Relaxed structures: In0.75Ga0.25As/In0.25Al0.75As0.875Sb0.125 on AlAs0.25Sb0.75(001)

Each layer is strained to the substrate's lattice, and an alloy is one quasirandom cell.

Bulk In0.25Al0.75As0.875Sb0.125, strained in its (001) plane (12 Al, 14 As, 4 In and 2 Sb atoms), relaxed in r2SCAN+rVV10:
32
Lattice="8.5419 0 0 0 8.5419 0 0 0 11.201" pbc="T T T"
In 0.018 0.029 0.645
Al 4.255 0.018 0.684
Al 8.535 4.241 0.673
Al 4.27 4.253 0.7
As 6.312 0.112 2.044
As 6.406 4.152 1.963
As 2.131 4.253 2.046
As 2.228 0.015 2.127
Al 6.372 2.165 3.437
Al 2.094 6.391 3.387
In 6.439 6.374 3.369
Al 2.171 2.15 3.464
As 8.527 2.152 4.696
As 0.085 6.392 4.787
As 4.292 2.17 4.884
Sb 4.198 6.389 4.986
In 8.467 0.025 6.251
Al 4.367 0.131 6.333
In 0.011 4.244 6.318
Al 4.274 4.155 6.404
Sb 2.204 0.019 7.837
As 6.335 0.019 7.832
As 2.231 4.241 7.806
As 6.321 4.252 7.797
Al 6.358 6.381 9.14
Al 2.156 2.248 9.232
Al 6.373 2.159 9.158
Al 2.175 6.285 9.214
As 8.53 2.256 10.422
As 8.522 6.29 10.448
As 4.269 2.152 10.552
As 4.284 6.389 10.579

A superlattice of the two layers (18 Al, 45 As, 5 Ga, 25 In and 3 Sb atoms), relaxed in r2SCAN:
96
Lattice="8.5419 0 0 0 8.5419 0 0 0 34.5485" pbc="T T T"
In 0.038 0.032 0.67
In 4.255 0.122 0.705
In 0.031 4.24 0.668
Ga 4.256 4.157 0.74
As 6.32 4.241 2.102
As 2.147 0.021 2.244
As 6.415 0.015 2.174
As 2.237 4.23 2.166
In 6.371 2.147 3.698
In 2.207 6.381 3.719
In 6.348 6.384 3.658
In 2.178 2.146 3.756
As 8.521 6.395 5.137
As 8.529 2.143 5.166
As 4.291 2.133 5.323
As 4.307 6.403 5.341
Ga 4.294 0.016 6.673
In 8.512 0.002 6.665
Ga 4.295 4.252 6.667
In 8.513 4.267 6.664
As 2.235 4.273 8.022
As 2.241 8.538 8.044
As 6.292 0.094 8.14
As 6.303 4.182 8.118
In 2.185 2.148 9.557
Ga 6.336 2.155 9.555
In 2.202 6.393 9.562
In 6.346 6.397 9.562
As 8.432 2.133 10.904
As 0 6.412 10.991
As 4.364 2.219 11.071
As 4.278 6.322 11.16
In 8.508 0.022 12.493
Ga 4.298 4.256 12.5
In 8.513 4.252 12.478
In 4.299 0.017 12.557
As 2.239 4.26 13.874
As 6.299 4.274 13.946
As 2.117 8.541 14.01
As 6.421 8.536 14.089
In 2.177 2.172 15.462
In 6.359 2.179 15.537
In 2.166 6.359 15.491
In 6.373 6.36 15.559
As 0.029 2.265 16.95
As 0.018 6.285 17.032
As 4.231 2.134 17.095
As 4.248 6.404 17.132
In 0.027 0.044 18.372
Al 4.243 0.018 18.421
Al 0.032 4.232 18.403
Al 4.236 4.251 18.408
As 6.403 4.143 19.642
As 6.313 0.115 19.758
As 2.138 4.247 19.795
As 2.226 0.019 19.868
Al 6.369 2.171 21.142
Al 2.092 6.392 21.116
In 6.436 6.36 21.065
Al 2.172 2.148 21.199
As 8.521 2.154 22.41
As 0.075 6.389 22.497
As 4.298 2.172 22.6
Sb 4.204 6.388 22.696
In 8.466 0.025 23.959
Al 4.374 0.131 24.036
In 0.009 4.245 24.031
Al 4.277 4.156 24.114
Sb 2.211 0.019 25.537
As 6.333 0.019 25.534
As 2.234 4.242 25.513
As 6.319 4.253 25.506
Al 6.355 6.385 26.837
Al 2.162 2.247 26.934
Al 6.369 2.156 26.855
Al 2.18 6.287 26.915
As 8.526 2.249 28.106
As 8.519 6.299 28.132
As 4.274 2.154 28.258
As 4.289 6.391 28.281
In 0.016 0.031 29.54
Al 8.524 4.244 29.536
Al 4.258 0.019 29.589
Al 4.281 4.257 29.604
As 6.428 4.165 30.868
As 2.106 4.256 30.892
As 2.227 0.017 31.02
As 6.315 0.116 30.952
Al 2.069 6.373 32.245
Al 2.151 2.176 32.322
Al 6.389 2.171 32.339
In 6.471 6.386 32.29
As 0.008 2.136 33.614
As 4.263 2.254 33.699
As 0.117 6.409 33.717
Sb 4.171 6.303 33.811
